Relaxed point defects in GaSe (P63/mmc)

Each is one defect in a periodic cell, named by the atoms that it adds and removes. Nearby atoms may have rearranged, and its site needn't be the most stable one. Unless it was free, the lattice is the bulk crystal's, which may come from another functional.

One interstitial Ga atom (Ga29Se28, charge -3), loosely relaxed in r2SCAN+rVV10:
57
Lattice="7.5144 6.5076 0 -1.8786 9.7615 0 0 0 16.0278" pbc="T T T"
Ga 1.86 2.054 0.104
Se -0.283 9.318 1.092
Se 1.835 5.448 1.678
Se 5.52 5.574 1.675
Se 3.524 8.798 1.793
Se 5.686 12.233 1.835
Se -0.28 2.467 1.974
Se 1.929 11.955 2.061
Ga 7.435 6.654 2.737
Ga 1.856 3.386 2.948
Ga 3.651 6.588 2.852
Ga 1.287 8.904 2.915
Ga 3.747 13.238 2.934
Ga 5.285 10.089 2.991
Ga 0.188 6.642 3.072
Ga 7.434 6.519 5.199
Ga 1.605 9.787 5.164
Ga 3.584 6.564 5.297
Ga 1.741 3.401 5.357
Ga 5.384 9.914 5.389
Ga 3.669 13.137 5.352
Ga -0.142 6.381 5.457
Se -0.168 2.225 6.354
Se 5.534 5.573 6.446
Se 3.519 8.736 6.419
Se 1.759 11.953 6.379
Se -0.197 8.691 6.503
Se 1.842 5.468 6.644
Se 5.422 11.993 6.666
Se -0.066 10.805 9.529
Se 3.81 10.764 9.517
Se -0.051 4.227 9.586
Se 3.858 4.234 9.554
Se 1.925 7.47 9.612
Se 5.646 7.513 9.596
Se 5.707 14.005 9.648
Ga 1.873 3.264 10.622
Ga 0.085 6.32 10.736
Ga 1.827 9.766 10.699
Ga 3.828 12.87 10.74
Ga 5.638 16.195 10.74
Ga 3.822 6.404 10.775
Ga 5.179 9.41 11.075
Ga 3.047 9.177 12.666
Ga 2.072 3.203 13.037
Ga -1.758 9.658 13.148
Ga 0.211 6.386 13.168
Ga 3.984 6.37 13.209
Ga 3.931 12.829 13.178
Ga 6.004 9.787 13.317
Se 0.333 10.651 13.784
Se 3.937 4.162 14.344
Se 2.083 7.533 14.267
Se 5.797 13.981 14.285
Se 5.846 7.491 14.408
Se 3.988 10.732 14.417
Se 0.378 4.279 14.494
